Relaxed structures from a DFT study of interstitial H in amorphous InGaZnO4 of low density (5.24 g/cm³)

They can include metastable forms and reference structures, such as a clean host or a free molecule. Learned potentials proposed many of the starting structures, and made any amorphous part.

A periodic cell (Ga24HIn24O96Zn24, charge -1), relaxed in r2SCAN:
169
Lattice="13.4297 0 0 0 13.4297 0 0 0 13.4297" pbc="T T T"
In 11.494 0.299 0.032
O 4.179 2.224 0.177
O 8.891 9.787 0.214
O 5.506 10.08 0.278
O 7.026 1.811 0.356
O 12.484 2.353 0.768
O 11.376 7.865 0.832
O 9.955 1.594 0.967
Ga 9.613 11.273 1.142
O 1.91 13.424 1.242
O 3.168 5.097 1.321
O 8.499 6.505 1.343
O 1.858 2.747 1.372
In 9.514 8.241 1.557
O 8.055 3.891 1.663
Ga 4.85 10.887 1.723
O 5.073 12.807 1.676
In 13.232 8.083 1.811
O 12.421 13.118 1.771
Ga 6.797 2.639 2.031
Ga 3.568 3.358 1.951
In 0.478 1.231 2.111
O 3.156 10.632 2.236
O 8.551 12.29 2.198
In 11.135 2.837 2.328
O 10.686 10.447 2.38
Zn 9.285 0.564 2.471
O 1.682 7.696 2.538
Zn 2.878 12.546 2.575
O 5.199 3.027 2.772
Zn 8.886 5.208 2.8
O 6.234 10.694 2.936
Zn 12.389 11.504 2.858
O 7.527 1.284 3.047
O 10.795 4.729 2.962
O 0.028 9.848 3.021
In 6.643 12.788 3.062
In 2.454 5.937 3.278
Zn 2.071 9.452 3.275
O 0.438 4.841 3.457
O 12.176 7.281 3.496
O 8.867 8.464 3.484
O 12.699 2.211 3.641
H 4.158 6.875 3.62
O 3.001 3.886 3.756
O 1.724 1.501 3.906
Ga 12.181 5.489 3.939
O 10.128 1.507 3.952
Zn 9.709 10.185 4.01
Ga 1.223 3.287 4.199
Ga 6.596 9.768 4.443
O 3.048 12.502 4.45
O 12.132 12.626 4.547
O 8.116 5.527 4.557
Ga 11.77 0.984 4.726
Ga 8.075 7.344 4.728
O 6.343 8.005 4.658
Zn 4.644 3.203 4.765
Zn 8.242 1.329 4.926
In 12.718 8.716 4.868
Zn 4.372 7.773 5.006
O 2.946 9.21 5.12
O 6.767 13.174 5.103
O 8.152 10.61 5.169
Ga 2.663 0.664 5.265
O 2.302 6.155 5.418
O 11.056 9.85 5.431
O 6.745 2.585 5.53
Zn 3.629 11.055 5.521
O 4.278 1.471 5.621
O 5.502 10.555 5.736
O 12.015 5.463 5.774
O 0.454 10.291 5.785
O 1.084 3.597 6.006
In 7.652 4.283 6.185
O 8.892 7.851 6.288
In 12.245 11.506 6.292
Ga 6.887 11.678 6.27
Ga 5.884 1.033 6.429
O 11.877 1.445 6.524
O 4.642 4.318 6.474
O 0.31 7.726 6.461
Ga 1.648 9.071 6.489
In 0.547 5.585 6.58
O 8.657 0.786 6.718
Ga 3.443 5.673 6.749
O 1.613 0.751 6.763
O 4.544 7.205 6.912
In 9.503 9.818 6.93
O 9.499 3.766 6.983
Zn 10.08 1.971 7.234
In 0.244 2.313 7.339
Zn 11.092 4.716 7.302
O 3.094 11.635 7.39
O 10.446 11.657 7.414
O 5.897 12.79 7.426
O 7.134 5.638 7.672
O 7.858 10.961 7.817
Zn 4.938 3.466 8.137
O 12.821 4.189 8.144
Ga 5.871 6.934 8.107
In 8.829 6.88 8.104
O 13.1 12.009 8.096
O 5.837 1.812 8.178
O 2.221 5.663 8.17
O 2.172 8.959 8.215
In 8.934 12.838 8.215
Ga 4.671 11.722 8.269
In 1.562 12.764 8.282
Zn 12.053 0.051 8.576
O 9.884 8.699 8.688
O 10.388 0.839 8.943
Zn 1.279 7.364 8.852
O 7.234 7.981 8.922
O 5.256 10.089 8.857
O 0.182 1.19 9.076
O 10.23 5.763 9.142
O 13.005 6.819 9.383
In 3.737 8.813 9.549
In 7.228 9.984 9.61
Ga 5.909 0.721 9.656
O 4.497 4.071 9.811
O 4.991 6.982 9.764
In 11.246 7.736 9.8
O 4.592 12.776 9.803
O 7.553 13.269 9.751
In 12.675 4.897 10.114
Zn 3.376 5.636 10.09
O 1.771 12.654 10.366
O 2.407 7.39 10.476
Zn 10.589 1.714 10.613
O 11.066 3.612 10.771
Zn 6.741 7.136 10.811
O 8.689 11.008 10.847
Zn 0.691 0.85 10.902
Ga 9.789 5.059 11.055
Ga 3.368 12.119 11.077
O 3.585 10.236 11.224
O 5.736 1.566 11.276
O 8.28 6.173 11.408
Ga 8.279 12.804 11.394
O 11.27 6.239 11.523
O 6.396 9.03 11.46
O 11.428 8.992 11.471
O 12.212 1.051 11.664
O 9.243 0.912 11.822
In 4.835 3.4 11.764
O 0.102 4.381 11.919
Zn 10.162 10.307 11.933
O 3.168 4.839 11.97
O 1.71 1.869 12.14
Zn 1.961 7.617 12.303
Zn 12.349 2.954 12.367
O 9.001 3.826 12.386
Ga 4.686 9.228 12.354
Ga 11.982 7.591 12.578
O 7.045 12.348 12.645
O 3.746 13.015 12.608
O 5.804 4.997 12.795
Zn 7.217 10.388 12.838
O 3.778 7.781 12.943
In 1.73 3.85 13.042
In 5.619 0.392 13.148
Ga 8.695 2.161 13.103
O 0.309 7.659 13.148
O 10.415 11.962 13.061
Ga 2.734 0.993 13.377
In 7.757 5.233 13.353
Zn 4.201 5.952 13.359

A periodic cell (Ga24HIn24O96Zn24, charge -1), relaxed in HSE06:
169
Lattice="13.4297 0 0 0 13.4297 0 0 0 13.4297" pbc="T T T"
In 11.532 0.295 0.037
O 4.191 2.177 0.122
O 8.897 9.797 0.241
O 5.508 10.058 0.282
O 7.036 1.787 0.37
O 12.5 2.393 0.733
O 9.98 1.6 0.943
O 11.375 7.939 0.852
Ga 9.625 11.284 1.155
O 1.957 0.064 1.272
O 1.871 2.863 1.344
O 8.493 6.489 1.365
O 3.351 5.194 1.461
In 9.489 8.22 1.539
O 8.003 3.894 1.7
Ga 4.87 10.88 1.72
O 5.093 12.793 1.672
O 12.497 13.158 1.749
In 13.249 8.14 1.808
Ga 6.77 2.618 2.035
Ga 3.562 3.427 1.981
In 0.516 1.306 2.087
O 8.533 12.327 2.147
O 3.181 10.646 2.248
In 11.154 2.832 2.301
Zn 9.264 0.598 2.447
O 10.699 10.531 2.418
O 1.685 7.722 2.54
Zn 2.913 12.556 2.574
O 5.165 2.953 2.769
Zn 8.897 5.188 2.815
O 10.825 4.726 2.915
O 6.253 10.691 2.931
Zn 12.405 11.552 2.864
O 0.038 9.875 3.031
O 7.512 1.28 3.057
In 6.656 12.78 3.055
In 2.514 5.998 3.288
Zn 2.086 9.468 3.284
O 0.49 4.854 3.422
O 12.214 7.302 3.469
O 8.904 8.444 3.48
O 12.687 2.203 3.603
H 4.185 6.968 3.638
O 3.033 3.925 3.794
Ga 12.233 5.504 3.844
O 10.119 1.512 3.94
O 1.729 1.556 3.904
Zn 9.727 10.164 4.022
Ga 1.273 3.342 4.214
Ga 6.607 9.766 4.436
O 3.021 12.522 4.457
O 8.146 5.526 4.583
O 12.131 12.645 4.569
Ga 11.763 1.001 4.709
Ga 8.098 7.345 4.736
O 6.372 8.007 4.661
Zn 4.647 3.197 4.786
Zn 8.232 1.321 4.928
In 12.722 8.724 4.859
Zn 4.387 7.817 5.057
O 6.757 13.16 5.095
O 2.929 9.234 5.15
O 8.154 10.597 5.173
Ga 2.653 0.688 5.255
O 2.33 6.168 5.416
O 11.06 9.832 5.449
Zn 3.62 11.077 5.526
O 4.276 1.466 5.631
O 6.75 2.587 5.557
O 12.078 5.468 5.674
O 5.499 10.551 5.713
O 0.43 10.287 5.808
O 1.08 3.612 6.014
In 7.645 4.288 6.193
O 8.902 7.837 6.304
In 12.229 11.5 6.29
Ga 6.884 11.664 6.26
Ga 5.878 1.018 6.431
O 0.307 7.723 6.43
O 11.863 1.513 6.493
O 4.629 4.312 6.517
In 0.572 5.606 6.548
Ga 1.628 9.073 6.507
O 8.644 0.753 6.718
O 1.618 0.763 6.764
Ga 3.446 5.68 6.763
O 4.562 7.197 6.942
In 9.511 9.801 6.942
O 9.486 3.751 6.987
Zn 11.155 4.552 7.026
Zn 10.053 1.936 7.249
In 0.245 2.309 7.323
O 3.09 11.628 7.404
O 10.441 11.64 7.416
O 5.889 12.768 7.411
O 7.152 5.64 7.674
O 7.855 10.942 7.814
O 12.766 4.166 8.088
O 2.185 5.668 8.145
Ga 5.888 6.921 8.133
In 8.844 6.873 8.117
O 13.098 12.025 8.072
O 5.808 1.787 8.182
Zn 4.884 3.427 8.171
O 2.148 8.931 8.231
In 8.93 12.81 8.206
Ga 4.673 11.705 8.268
In 1.558 12.761 8.26
Zn 12.056 0.05 8.594
O 9.907 8.684 8.676
O 10.377 0.811 8.942
Zn 1.247 7.336 8.886
O 7.248 7.967 8.946
O 5.246 10.07 8.858
O 0.176 1.195 9.058
O 10.143 5.817 9.302
O 12.949 6.8 9.375
In 3.723 8.789 9.538
In 7.218 9.974 9.603
Ga 5.905 0.703 9.656
O 7.548 13.252 9.726
O 4.437 4.039 9.847
O 4.993 6.979 9.776
In 11.212 7.723 9.848
O 4.595 12.756 9.798
In 12.564 4.877 10.04
Zn 3.375 5.632 10.148
O 1.772 12.633 10.336
O 2.401 7.37 10.484
Zn 10.545 1.703 10.61
O 11.003 3.611 10.79
Zn 6.746 7.155 10.842
O 8.681 11.004 10.841
Zn 0.654 0.811 10.884
Ga 9.752 5.105 11.122
Ga 3.362 12.093 11.054
O 3.578 10.213 11.206
O 5.748 1.554 11.268
Ga 8.252 12.797 11.372
O 8.245 6.2 11.521
O 11.416 8.993 11.481
O 6.395 9.055 11.453
O 11.273 6.23 11.607
O 12.181 1.035 11.655
O 9.198 0.908 11.807
In 4.838 3.379 11.783
O 0.107 4.287 11.761
Zn 10.174 10.339 11.937
O 3.156 4.816 12.04
O 1.711 1.776 12.129
Zn 12.263 2.98 12.336
Zn 1.963 7.641 12.316
Ga 4.688 9.233 12.346
O 8.979 3.833 12.427
Ga 11.976 7.612 12.608
O 7.027 12.338 12.622
O 3.768 12.954 12.595
O 5.798 4.966 12.793
Zn 7.22 10.384 12.845
In 1.68 3.741 12.92
O 3.791 7.778 12.916
In 5.629 0.383 13.136
Ga 8.689 2.151 13.097
O 10.449 11.965 13.085
O 0.305 7.704 13.162
Ga 2.781 0.937 13.34
In 7.723 5.215 13.4
Zn 4.22 5.956 13.386

A periodic cell (Ga24HIn24O96Zn24, charge -1), relaxed in r2SCAN:
169
Lattice="13.4297 0 0 0 13.4297 0 0 0 13.4297" pbc="T T T"
In 11.47 0.279 0.025
O 4.147 2.12 0.058
In 7.528 5.411 0.215
Zn 4.568 6.065 0.186
O 8.914 9.731 0.216
O 5.409 10.189 0.186
O 6.97 1.799 0.438
H 6.228 6.779 0.634
O 12.469 2.377 0.731
O 11.49 8.199 0.685
O 9.933 1.543 1.008
Ga 9.581 11.249 1.114
O 1.961 0.082 1.24
O 1.821 3.018 1.375
O 9.034 6.326 1.359
In 9.662 8.214 1.601
O 3.651 5.245 1.678
In 13.325 8.092 1.706
Ga 4.791 10.89 1.686
O 5.043 12.819 1.675
O 12.482 13.154 1.729
O 7.633 4.086 1.94
In 0.521 1.326 2.027
Ga 6.657 2.601 2.125
Ga 3.514 3.44 2.083
O 3.109 10.709 2.247
O 8.526 12.25 2.208
In 11.135 2.79 2.325
O 10.692 10.486 2.369
Zn 9.291 0.498 2.523
O 1.745 7.729 2.549
Zn 2.941 12.648 2.575
Zn 12.416 11.519 2.793
O 5.001 2.685 2.861
Zn 8.916 5.148 2.911
O 6.195 10.705 2.874
O 0.053 9.852 2.967
O 7.541 1.271 3.075
O 10.8 4.628 3.065
In 6.613 12.789 3.062
In 2.455 5.959 3.28
O 12.086 7.299 3.314
Zn 2.08 9.501 3.295
O 8.731 8.534 3.434
O 12.744 2.235 3.627
O 0.46 4.955 3.577
O 1.752 1.54 3.852
O 10.166 1.473 3.938
O 2.937 3.927 3.901
Ga 12.149 5.548 3.916
Zn 9.674 10.231 3.965
Ga 1.147 3.292 4.208
Ga 6.635 9.778 4.349
O 3.123 12.596 4.444
O 12.197 12.613 4.496
O 8.099 5.555 4.643
O 6.251 8.022 4.572
Ga 11.809 0.961 4.69
Ga 7.999 7.365 4.696
In 12.698 8.701 4.728
Zn 8.163 1.333 4.942
Zn 4.581 3.197 4.866
O 3.43 6.538 5.009
O 2.948 9.347 5.138
O 8.122 10.691 5.106
O 6.631 13.176 5.106
Ga 2.62 0.712 5.263
Zn 4.504 8.131 5.42
O 11.037 9.83 5.357
O 6.647 2.582 5.536
Zn 3.638 11.152 5.524
O 11.888 5.594 5.745
O 5.494 10.494 5.698
O 4.159 1.542 5.828
O 0.369 10.19 5.811
O 0.982 3.613 6.004
O 0.567 7.527 5.954
In 7.533 4.282 6.233
In 12.235 11.49 6.241
O 8.73 7.966 6.259
Ga 6.837 11.672 6.255
Ga 1.627 9.01 6.437
Ga 5.821 1.043 6.481
O 11.836 1.387 6.494
O 4.718 4.357 6.633
O 1.481 0.694 6.695
O 8.562 0.78 6.716
In 0.335 5.522 6.673
Ga 3.586 5.804 6.664
O 9.415 3.696 6.887
In 9.486 9.872 6.857
Zn 10.045 1.938 7.175
Zn 10.923 4.774 7.209
In 0.171 2.274 7.327
O 4.575 7.347 7.327
O 10.418 11.723 7.298
O 3.074 11.627 7.399
O 5.869 12.777 7.452
O 7.221 5.645 7.755
O 2.12 5.699 7.758
O 7.839 10.956 7.781
In 8.897 6.961 8.046
O 12.662 4.093 8.081
O 13.057 11.958 8.075
O 5.784 1.816 8.248
O 2.1 8.883 8.172
In 8.909 12.825 8.195
Zn 4.732 3.406 8.282
Ga 4.655 11.665 8.276
In 1.511 12.74 8.264
Ga 5.992 6.866 8.355
Zn 11.994 13.425 8.54
O 9.98 8.78 8.579
O 10.459 5.902 8.838
O 5.295 10.03 8.798
O 10.354 0.838 8.921
Zn 1.412 7.195 8.877
O 0.141 1.124 9.047
O 7.362 7.962 9.076
O 13.062 6.737 9.217
In 3.777 8.717 9.413
Ga 5.928 0.61 9.631
In 11.357 7.776 9.641
In 7.261 9.999 9.624
O 4.583 12.712 9.8
O 7.565 13.165 9.76
O 4.155 3.858 10.001
In 12.417 4.88 10.01
O 5.178 6.87 10.02
O 1.751 12.625 10.349
O 2.552 7.287 10.41
Zn 3.672 5.649 10.512
Zn 10.48 1.706 10.599
O 8.782 10.999 10.801
Zn 0.604 0.787 10.874
O 10.843 3.627 10.868
Zn 6.884 7.19 11.021
Ga 3.34 12.018 11.029
O 3.584 10.162 11.091
O 5.865 1.388 11.289
O 11.505 8.973 11.344
Ga 8.326 12.753 11.418
O 11.288 6.215 11.509
O 6.433 9.097 11.477
O 12.129 1.024 11.63
O 0.083 4.181 11.631
Ga 9.768 5.034 11.591
O 8.352 6.198 11.657
O 9.164 0.951 11.841
In 4.967 3.169 11.806
Zn 10.196 10.235 11.921
O 1.647 1.746 12.143
Zn 12.283 2.921 12.317
O 2.933 5.243 12.317
Zn 2.095 7.159 12.346
Ga 4.656 9.212 12.295
Ga 12.06 7.607 12.496
O 5.79 4.817 12.603
O 3.775 12.868 12.577
O 7.144 12.291 12.715
In 1.69 3.742 12.847
O 8.985 3.896 12.855
O 3.837 7.765 12.946
Zn 7.208 10.318 12.914
O 10.385 11.952 13.034
O 0.37 7.464 13.099
In 5.66 0.275 13.165
Ga 8.638 2.137 13.186
Ga 2.787 0.86 13.256

A periodic cell (Ga24HIn24O96Zn24, charge -1), relaxed in HSE06:
169
Lattice="13.4297 0 0 0 13.4297 0 0 0 13.4297" pbc="T T T"
In 11.499 0.266 0.043
O 4.193 2.058 0.001
In 7.493 5.389 0.194
Zn 4.528 6.062 0.188
O 8.905 9.75 0.23
O 5.425 10.162 0.199
O 6.987 1.769 0.45
H 6.251 6.795 0.578
O 11.454 8.178 0.709
O 12.498 2.392 0.756
O 9.966 1.553 0.987
Ga 9.591 11.257 1.127
O 1.981 0.1 1.247
O 1.867 3.012 1.348
O 9.012 6.299 1.315
In 9.594 8.184 1.542
O 3.641 5.277 1.718
In 13.297 8.107 1.714
Ga 4.815 10.886 1.687
O 5.062 12.808 1.675
O 12.526 13.169 1.729
O 7.6 4.092 1.925
In 0.548 1.34 2.029
Ga 6.643 2.599 2.114
Ga 3.5 3.484 2.13
O 8.508 12.295 2.149
O 3.137 10.697 2.25
In 11.164 2.781 2.334
O 10.695 10.549 2.398
Zn 9.275 0.537 2.499
O 1.715 7.724 2.545
Zn 2.95 12.63 2.571
Zn 12.42 11.538 2.809
O 4.995 2.715 2.855
Zn 8.912 5.132 2.88
O 6.209 10.71 2.883
O 10.806 4.618 3.047
O 0.048 9.848 2.974
O 7.529 1.284 3.084
In 6.631 12.789 3.05
In 2.425 5.974 3.295
O 12.115 7.292 3.333
Zn 2.081 9.494 3.277
O 8.763 8.49 3.41
O 12.76 2.231 3.634
O 0.454 4.946 3.581
O 10.191 1.469 3.918
O 1.752 1.555 3.861
O 2.919 3.943 3.922
Ga 12.143 5.541 3.914
Zn 9.69 10.169 3.97
Ga 1.135 3.292 4.227
Ga 6.622 9.787 4.361
O 3.062 12.581 4.451
O 12.217 12.62 4.526
O 8.11 5.554 4.63
O 6.262 8.028 4.567
Ga 11.82 0.963 4.697
Ga 8.006 7.362 4.689
In 12.703 8.696 4.733
Zn 8.148 1.325 4.948
Zn 4.57 3.209 4.884
O 3.407 6.531 5.014
O 2.942 9.336 5.139
O 8.125 10.666 5.105
O 6.648 13.171 5.096
Ga 2.612 0.71 5.263
Zn 4.501 8.107 5.407
O 11.045 9.809 5.373
Zn 3.62 11.146 5.527
O 6.664 2.593 5.575
O 11.896 5.568 5.741
O 5.491 10.511 5.695
O 4.174 1.519 5.781
O 0.359 10.169 5.824
O 0.967 3.612 6.017
O 0.551 7.521 5.968
In 7.59 4.284 6.224
O 8.741 7.963 6.249
In 12.236 11.471 6.244
Ga 6.846 11.673 6.247
Ga 1.624 8.995 6.437
Ga 5.812 1.044 6.476
O 11.858 1.407 6.495
O 1.526 0.737 6.735
O 8.607 0.755 6.699
O 4.657 4.341 6.653
In 0.334 5.515 6.662
Ga 3.566 5.807 6.672
O 9.439 3.696 6.908
In 9.488 9.866 6.859
Zn 10.06 1.931 7.184
Zn 10.944 4.781 7.236
In 0.177 2.287 7.348
O 4.585 7.328 7.311
O 10.433 11.696 7.313
O 3.076 11.632 7.407
O 5.867 12.776 7.432
O 7.229 5.656 7.722
O 2.094 5.715 7.753
O 7.846 10.959 7.775
In 8.894 6.973 8.038
O 13.076 11.977 8.049
O 12.684 4.118 8.113
O 5.749 1.803 8.241
O 2.11 8.871 8.166
In 8.932 12.817 8.18
Zn 4.7 3.394 8.299
Ga 5.995 6.861 8.344
Ga 4.661 11.665 8.267
In 1.52 12.746 8.257
Zn 12.01 0.003 8.537
O 9.983 8.777 8.57
O 10.455 5.932 8.829
O 5.288 10.03 8.8
O 10.361 0.824 8.928
Zn 1.401 7.196 8.893
O 0.137 1.139 9.055
O 7.36 7.966 9.06
O 13.059 6.763 9.317
In 3.769 8.724 9.417
Ga 5.929 0.602 9.615
In 7.254 9.996 9.607
In 11.341 7.784 9.652
O 7.572 13.173 9.716
O 4.59 12.704 9.792
O 4.149 3.856 10.027
In 12.419 4.894 10.042
O 5.185 6.867 10.004
O 1.762 12.628 10.332
O 2.564 7.3 10.411
Zn 10.483 1.7 10.608
Zn 3.691 5.659 10.56
O 8.755 11.007 10.8
Zn 0.611 0.79 10.875
O 10.843 3.632 10.877
Zn 6.886 7.205 11.013
Ga 3.343 12.014 11.019
O 3.594 10.161 11.089
O 5.908 1.378 11.269
O 11.471 8.97 11.352
Ga 8.285 12.77 11.383
O 11.265 6.214 11.537
O 6.429 9.108 11.46
O 0.076 4.175 11.648
Ga 9.757 5.026 11.606
O 8.322 6.163 11.638
O 12.13 1.025 11.658
O 9.15 0.937 11.829
In 4.995 3.136 11.787
Zn 10.201 10.279 11.914
O 1.66 1.749 12.141
Zn 12.275 2.921 12.339
O 2.884 5.274 12.337
Zn 2.071 7.194 12.345
Ga 4.659 9.216 12.299
Ga 12.033 7.618 12.51
O 5.743 4.787 12.622
O 3.772 12.852 12.567
O 7.11 12.298 12.672
In 1.694 3.737 12.832
O 8.952 3.877 12.837
O 3.829 7.776 12.939
Zn 7.208 10.333 12.891
O 0.343 7.519 13.108
O 10.428 11.943 13.061
In 5.651 0.279 13.159
Ga 2.794 0.851 13.247
Ga 8.642 2.118 13.179

A periodic cell (Ga24HIn24O96Zn24, charge -1), relaxed in r2SCAN:
169
Lattice="13.4297 0 0 0 13.4297 0 0 0 13.4297" pbc="T T T"
In 11.513 0.261 0.033
O 4.153 2.206 0.192
Zn 4.127 6.294 0.194
O 8.885 9.732 0.215
O 5.437 10.031 0.273
H 6.39 7.425 0.408
O 7.037 1.675 0.489
O 12.452 2.378 0.726
O 11.36 7.965 0.755
O 9.966 1.44 1.051
Ga 9.637 11.209 1.127
O 1.985 0.119 1.243
O 8.508 6.352 1.259
O 1.801 3.097 1.36
In 9.47 8.095 1.499
O 3.709 5.268 1.715
In 13.255 8.102 1.723
Ga 4.783 10.881 1.69
O 5.07 12.788 1.658
O 12.537 13.156 1.733
O 7.688 3.938 1.867
In 0.526 1.364 1.995
Ga 3.566 3.404 1.996
Ga 6.674 2.499 2.157
O 3.095 10.702 2.235
O 8.552 12.197 2.21
In 11.101 2.803 2.309
O 10.758 10.502 2.384
O 1.715 7.687 2.511
Zn 9.351 0.418 2.597
Zn 2.906 12.635 2.582
Zn 8.81 5.165 2.803
Zn 12.445 11.543 2.82
O 5.036 2.705 2.887
O 10.752 4.707 2.916
O 6.186 10.665 2.88
O 0.061 9.842 2.974
In 6.642 12.737 3.049
O 7.584 1.205 3.107
In 2.447 5.933 3.293
Zn 2.084 9.458 3.261
O 12.098 7.303 3.353
O 8.768 8.457 3.415
O 12.75 2.297 3.611
O 0.455 4.976 3.652
O 1.734 1.507 3.836
O 2.937 3.902 3.845
O 10.204 1.493 3.939
Ga 12.103 5.536 3.874
Zn 9.687 10.161 3.927
Ga 1.154 3.268 4.174
Ga 6.622 9.745 4.356
O 3.104 12.573 4.449
O 12.228 12.654 4.514
O 8.092 5.52 4.605
O 6.255 7.983 4.564
Ga 11.85 1.009 4.699
Ga 8.008 7.33 4.708
In 12.692 8.711 4.747
Zn 4.575 3.198 4.848
Zn 8.149 1.298 4.966
O 3.412 6.542 5.026
O 2.941 9.333 5.125
O 8.122 10.636 5.09
O 6.643 13.138 5.095
Ga 2.609 0.702 5.255
Zn 4.51 8.127 5.445
O 11.033 9.837 5.356
Zn 3.634 11.14 5.532
O 6.664 2.562 5.554
O 11.892 5.528 5.7
O 5.481 10.448 5.701
O 4.157 1.531 5.786
O 0.358 10.204 5.824
O 1.054 3.559 5.984
O 0.534 7.541 6.012
In 7.548 4.277 6.235
In 12.215 11.508 6.244
Ga 6.818 11.647 6.246
O 8.739 7.936 6.268
Ga 1.625 9.029 6.431
Ga 5.797 1.035 6.48
O 11.86 1.444 6.502
In 0.397 5.477 6.513
O 4.766 4.359 6.598
O 1.484 0.693 6.7
O 8.601 0.783 6.718
Ga 3.63 5.796 6.672
In 9.468 9.876 6.835
O 9.429 3.726 6.939
Zn 10.056 1.956 7.189
Zn 10.973 4.774 7.217
O 10.399 11.727 7.292
In 0.202 2.299 7.352
O 4.609 7.332 7.363
O 3.065 11.606 7.413
O 5.84 12.766 7.408
O 2.125 5.68 7.717
O 7.232 5.648 7.768
O 7.828 10.965 7.769
O 12.757 4.185 8.079
In 8.914 6.954 8.079
O 13.044 11.966 8.081
O 5.772 1.811 8.236
O 2.106 8.868 8.162
In 8.892 12.832 8.206
Zn 4.877 3.486 8.299
Ga 4.648 11.7 8.292
In 1.504 12.735 8.255
Ga 6.024 6.863 8.43
Zn 11.998 0.013 8.544
O 9.979 8.815 8.57
O 10.572 5.977 8.789
Zn 1.405 7.157 8.787
O 5.295 10.058 8.785
O 10.353 0.835 8.93
O 0.142 1.143 9.058
O 7.398 7.955 9.131
In 3.797 8.72 9.37
O 13.157 6.872 9.569
In 11.391 7.855 9.608
In 7.258 10.001 9.606
Ga 5.878 0.711 9.7
O 7.516 13.241 9.741
O 4.565 12.763 9.801
O 4.472 4 10.025
In 12.464 4.938 10.029
O 5.163 6.98 10.071
O 1.729 12.62 10.344
O 2.535 7.259 10.377
Zn 3.689 5.674 10.488
Zn 10.526 1.69 10.614
O 8.787 11.061 10.736
O 10.927 3.607 10.815
Zn 0.624 0.785 10.882
Ga 3.328 12.064 11.024
O 3.56 10.196 11.061
Zn 6.854 7.23 11.197
O 5.768 1.48 11.346
O 11.4 8.968 11.377
Ga 8.277 12.781 11.37
O 8.24 5.909 11.499
O 11.237 6.17 11.545
O 6.413 9.194 11.461
O 12.169 1.027 11.646
Ga 9.792 4.945 11.566
O 0.169 4.231 11.652
O 9.196 0.908 11.838
Zn 10.169 10.31 11.88
In 5.276 3.475 11.998
O 1.684 1.747 12.14
Zn 1.852 7.656 12.112
Zn 12.365 2.939 12.314
O 3.376 4.968 12.317
Ga 4.626 9.264 12.274
Ga 11.931 7.589 12.506
O 3.771 12.886 12.587
O 7.096 12.293 12.66
In 1.816 3.742 12.791
O 9.173 3.776 12.9
Zn 7.186 10.367 12.92
O 3.523 7.998 12.953
O 0.263 7.639 13.068
O 10.442 11.918 13.056
In 5.646 0.307 13.15
Ga 8.697 2.038 13.232
O 6.058 6.798 13.179
Ga 2.835 0.912 13.282
In 7.391 5.01 13.419
